Relaxed point defects in SnGe8 (P-3)

Each is one defect in a periodic cell, named by the atoms that it adds and removes. Nearby atoms may have rearranged, and its site needn't be the most stable one. Unless it was free, the lattice is the bulk crystal's, which may come from another functional.

Sn in place of one Ge atom (Ge127Sn17, charge +2), relaxed in r2SCAN+rVV10:
144
Lattice="0 -12.2086 -9.971 0 -12.2086 9.971 -14.0972 0 -9.971" pbc="T T T"
Sn -11.802 -12.123 -17.811
Ge -11.739 -12.203 -15.21
Ge -12.925 -14.247 -14.528
Ge -9.366 -12.213 -14.525
Ge -12.933 -10.16 -14.528
Ge -12.854 -18.396 -12.101
Ge -9.498 -16.286 -12.102
Ge -12.877 -14.153 -12.077
Ge -5.826 -14.147 -12.101
Ge -9.314 -12.292 -12.074
Ge -13.029 -10.17 -12.076
Ge -5.976 -10.187 -12.101
Ge -9.345 -8.043 -12.103
Ge -12.853 -6.19 -12.099
Ge -14.094 -20.345 -11.34
Ge -10.568 -14.241 -11.334
Ge -7.045 -8.139 -11.337
Ge -10.571 -18.307 -11.222
Sn -7.048 -16.275 -11.213
Ge -14.094 -12.205 -11.215
Ge -7.034 -12.21 -11.201
Sn -10.569 -10.17 -11.211
Ge -10.568 -6.107 -11.223
Ge -0.127 -12.216 -8.767
Sn -10.503 -2.149 -8.766
Sn -14.089 -20.355 -8.721
Ge -10.576 -18.283 -8.716
Sn -3.543 -14.26 -8.719
Sn -10.562 -14.233 -8.715
Ge -7.034 -12.213 -8.7
Sn -7.056 -8.141 -8.718
Ge -10.575 -6.126 -8.713
Ge -10.489 -22.269 -8.638
Ge -14.095 -16.284 -8.588
Ge -7.049 -16.285 -8.594
Ge -10.568 -10.184 -8.592
Ge -3.545 -10.163 -8.597
Ge -14.09 -4.065 -8.598
Ge -11.64 -20.297 -7.835
Ge -8.289 -18.236 -7.843
Ge -11.791 -16.355 -7.831
Ge -4.753 -16.391 -7.827
Ge -8.111 -14.233 -7.825
Ge -1.102 -14.25 -7.829
Ge -11.811 -12.123 -7.833
Ge -4.753 -12.127 -7.825
Ge -8.266 -10.278 -7.83
Ge -1.253 -10.256 -7.837
Ge -11.641 -8.143 -7.833
Ge -4.608 -8.121 -7.828
Ge -8.29 -6.015 -7.839
Ge -11.793 -4.2 -7.828
Ge -8.216 -22.39 -5.37
Ge -11.727 -20.341 -5.372
Ge -4.68 -20.342 -5.371
Ge -8.219 -18.309 -5.386
Ge -1.176 -18.305 -5.368
Ge -11.745 -16.285 -5.375
Ge -4.691 -16.29 -5.372
Ge -8.206 -14.24 -5.37
Ge -1.158 -14.236 -5.369
Ge -11.755 -12.203 -5.375
Ge -4.697 -12.205 -5.37
Ge -8.219 -10.185 -5.375
Ge -1.167 -10.188 -5.376
Ge -11.735 -8.138 -5.377
Ge -4.684 -8.135 -5.37
Ge -8.224 -6.098 -5.383
Ge -1.177 -6.1 -5.366
Ge -11.74 -4.081 -5.37
Ge -4.695 -4.084 -5.371
Ge -8.21 -2.036 -5.368
Ge -5.878 -22.384 -4.588
Ge -9.389 -20.334 -4.589
Ge -2.344 -20.338 -4.583
Ge -12.911 -18.316 -4.587
Ge -5.862 -18.318 -4.583
Ge -9.4 -16.287 -4.606
Ge -2.353 -16.279 -4.583
Ge -12.925 -14.231 -4.587
Ge -5.866 -14.234 -4.586
Ge -9.393 -12.212 -4.589
Ge -2.337 -12.212 -4.582
Ge -12.935 -10.176 -4.591
Ge -5.88 -10.177 -4.591
Ge -9.393 -8.124 -4.602
Ge -2.343 -8.131 -4.586
Ge -12.912 -6.11 -4.588
Ge -5.866 -6.111 -4.584
Ge -9.403 -4.076 -4.588
Ge -2.358 -4.072 -4.585
Ge -5.87 -2.027 -4.587
Ge -9.492 -16.303 -2.153
Ge -9.344 -8.025 -2.151
Ge -2.299 -20.249 -2.128
Ge -5.805 -18.398 -2.124
Ge -2.448 -16.291 -2.126
Ge -12.88 -14.148 -2.13
Ge -5.82 -14.148 -2.13
Ge -9.333 -12.295 -2.129
Ge -2.281 -12.294 -2.124
Ge -13.029 -10.186 -2.134
Ge -5.977 -10.187 -2.136
Ge -2.302 -8.045 -2.128
Ge -5.809 -6.188 -2.125
Ge -2.452 -4.087 -2.129
Ge -10.566 -14.26 -1.401
Ge -3.519 -14.244 -1.366
Ge -7.049 -8.141 -1.371
Ge -0.004 -8.126 -1.353
Ge -3.525 -2.042 -1.368
Ge -7.047 -12.21 -1.257
Sn -10.565 -10.155 -1.277
Sn -3.526 -22.378 -1.246
Ge -3.519 -18.313 -1.245
Sn -7.045 -16.275 -1.246
Sn 0 -16.284 -1.232
Sn -3.526 -10.174 -1.246
Ge -3.523 -6.108 -1.248
Sn 0 -4.072 -1.246
Ge -7.052 -12.211 1.248
Sn -7.015 -8.128 1.247
Ge -3.509 -18.322 1.262
Sn -3.524 -14.248 1.252
Ge 0.001 -12.212 1.261
Sn 0 -8.138 1.261
Ge -3.506 -6.102 1.259
Ge -7.024 -16.29 1.374
Ge -3.524 -10.178 1.373
Ge -1.227 -18.237 2.147
Ge -4.729 -16.388 2.142
Ge -8.088 -14.248 2.143
Ge -1.072 -14.235 2.137
Ge -4.77 -12.126 2.128
Ge -8.229 -10.251 2.141
Ge -1.222 -10.274 2.136
Ge -4.571 -8.122 2.143
Ge -1.228 -6.012 2.147
Ge -1.166 -14.242 4.593
Ge -4.713 -12.205 4.584
Ge -1.177 -10.186 4.592
Ge -2.356 -12.216 5.365
Ge -2.31 -12.296 7.816
Ge -0.032 -12.21 8.685

Sn in place of one Ge atom (Ge127Sn17, charge +1, atomic moments summing to 0.7 μB), relaxed in r2SCAN+rVV10:
144
Lattice="0 -12.2086 -9.971 0 -12.2086 9.971 -14.0972 0 -9.971" pbc="T T T"
Sn -11.805 -12.124 -17.811
Ge -11.744 -12.208 -15.217
Ge -12.927 -14.247 -14.528
Ge -9.368 -12.215 -14.529
Ge -12.935 -10.163 -14.53
Ge -12.857 -18.4 -12.109
Ge -9.503 -16.288 -12.107
Ge -12.882 -14.158 -12.081
Ge -5.828 -14.15 -12.108
Ge -9.318 -12.296 -12.083
Ge -13.035 -10.172 -12.083
Ge -5.981 -10.188 -12.108
Ge -9.351 -8.046 -12.108
Ge -12.857 -6.193 -12.107
Ge -10.57 -14.241 -11.334
Ge -7.049 -8.138 -11.338
Ge -10.572 -18.308 -11.225
Sn -7.05 -16.276 -11.218
Ge -7.036 -12.21 -11.207
Sn -10.573 -10.172 -11.215
Ge -10.571 -6.106 -11.225
Ge -0.123 -12.219 -8.77
Sn -10.507 -2.146 -8.772
Sn -14.09 -20.359 -8.729
Ge -10.578 -18.288 -8.721
Sn -3.546 -14.262 -8.725
Sn -10.566 -14.236 -8.721
Ge -14.096 -12.214 -8.715
Ge -7.037 -12.215 -8.709
Sn -7.058 -8.141 -8.724
Ge -10.577 -6.128 -8.719
Ge -10.494 -22.275 -8.65
Ge -7.056 -16.288 -8.604
Ge -10.57 -10.186 -8.601
Ge -3.548 -10.165 -8.604
Ge -14.091 -4.07 -8.605
Ge -11.639 -20.3 -7.838
Ge -8.29 -18.235 -7.844
Ge -11.792 -16.356 -7.834
Ge -4.758 -16.389 -7.833
Ge -1.102 -14.25 -7.834
Ge -8.112 -14.233 -7.829
Ge -11.81 -12.123 -7.832
Ge -4.755 -12.125 -7.827
Ge -8.267 -10.276 -7.834
Ge -1.252 -10.258 -7.84
Ge -11.64 -8.144 -7.834
Ge -4.609 -8.121 -7.831
Ge -8.29 -6.013 -7.842
Ge -11.791 -4.197 -7.831
Ge -8.223 -22.393 -5.377
Ge -11.731 -20.347 -5.38
Ge -4.683 -20.346 -5.378
Ge -8.224 -18.313 -5.393
Ge -1.18 -18.306 -5.373
Ge -11.748 -16.29 -5.382
Ge -4.697 -16.294 -5.381
Ge -8.21 -14.242 -5.378
Ge -1.162 -14.24 -5.377
Ge -11.758 -12.206 -5.379
Ge -4.701 -12.207 -5.376
Ge -8.223 -10.188 -5.383
Ge -1.171 -10.193 -5.383
Ge -11.735 -8.14 -5.382
Ge -4.687 -8.138 -5.378
Ge -8.226 -6.097 -5.391
Ge -1.181 -6.104 -5.372
Ge -11.743 -4.083 -5.377
Ge -4.697 -4.087 -5.382
Ge -8.212 -2.038 -5.378
Ge -5.883 -22.384 -4.591
Ge -9.393 -20.332 -4.59
Ge -2.345 -20.338 -4.587
Ge -12.912 -18.319 -4.591
Ge -5.864 -18.32 -4.589
Ge -9.403 -16.289 -4.608
Ge -2.358 -16.279 -4.586
Ge -12.925 -14.233 -4.587
Ge -5.869 -14.234 -4.59
Ge -9.393 -12.213 -4.59
Ge -2.339 -12.214 -4.586
Ge -12.934 -10.177 -4.589
Ge -5.883 -10.177 -4.593
Ge -9.392 -8.121 -4.605
Ge -2.345 -8.132 -4.587
Ge -12.912 -6.111 -4.591
Ge -5.866 -6.11 -4.589
Ge -9.405 -4.075 -4.589
Ge -2.359 -4.074 -4.589
Ge -5.872 -2.027 -4.591
Ge -9.497 -16.304 -2.161
Ge -9.346 -8.028 -2.158
Ge -2.304 -20.254 -2.135
Ge -5.81 -18.402 -2.135
Ge -2.455 -16.294 -2.133
Ge -12.883 -14.151 -2.135
Ge -5.823 -14.15 -2.138
Ge -9.335 -12.298 -2.136
Ge -2.285 -12.297 -2.132
Ge -13.032 -10.188 -2.136
Ge -5.98 -10.187 -2.142
Ge -2.306 -8.047 -2.134
Ge -5.811 -6.19 -2.136
Ge -2.454 -4.088 -2.136
Ge 0.001 -20.344 -1.371
Ge -10.567 -14.259 -1.4
Ge -3.52 -14.243 -1.366
Ge -7.048 -8.137 -1.373
Ge -0.006 -8.125 -1.352
Ge -3.525 -2.04 -1.369
Ge -3.523 -18.315 -1.25
Sn -7.048 -16.276 -1.252
Ge -7.047 -12.21 -1.259
Sn -10.564 -10.155 -1.281
Ge -3.525 -6.107 -1.252
Sn -3.529 -22.381 -1.248
Sn -0.004 -16.287 -1.234
Ge 0 -12.206 -1.245
Sn -3.527 -10.175 -1.247
Sn -0.001 -4.073 -1.249
Sn -3.524 -14.249 1.247
Ge -7.05 -12.213 1.243
Sn -7.017 -8.13 1.241
Ge -3.511 -18.325 1.254
Sn -0.002 -8.138 1.257
Ge -3.509 -6.102 1.252
Ge -7.025 -16.292 1.363
Ge -0.001 -16.288 1.376
Ge -3.524 -10.179 1.366
Ge -1.228 -18.239 2.146
Ge -4.729 -16.387 2.136
Ge -8.088 -14.248 2.138
Ge -1.071 -14.235 2.136
Ge -4.767 -12.125 2.129
Ge -8.229 -10.251 2.138
Ge -1.22 -10.273 2.135
Ge -4.572 -8.121 2.139
Ge -1.23 -6.01 2.146
Ge -1.166 -14.245 4.587
Ge -4.716 -12.207 4.579
Ge -1.177 -10.19 4.587
Ge -2.356 -12.216 5.363
Ge -2.31 -12.299 7.81
Ge -0.032 -12.21 8.686
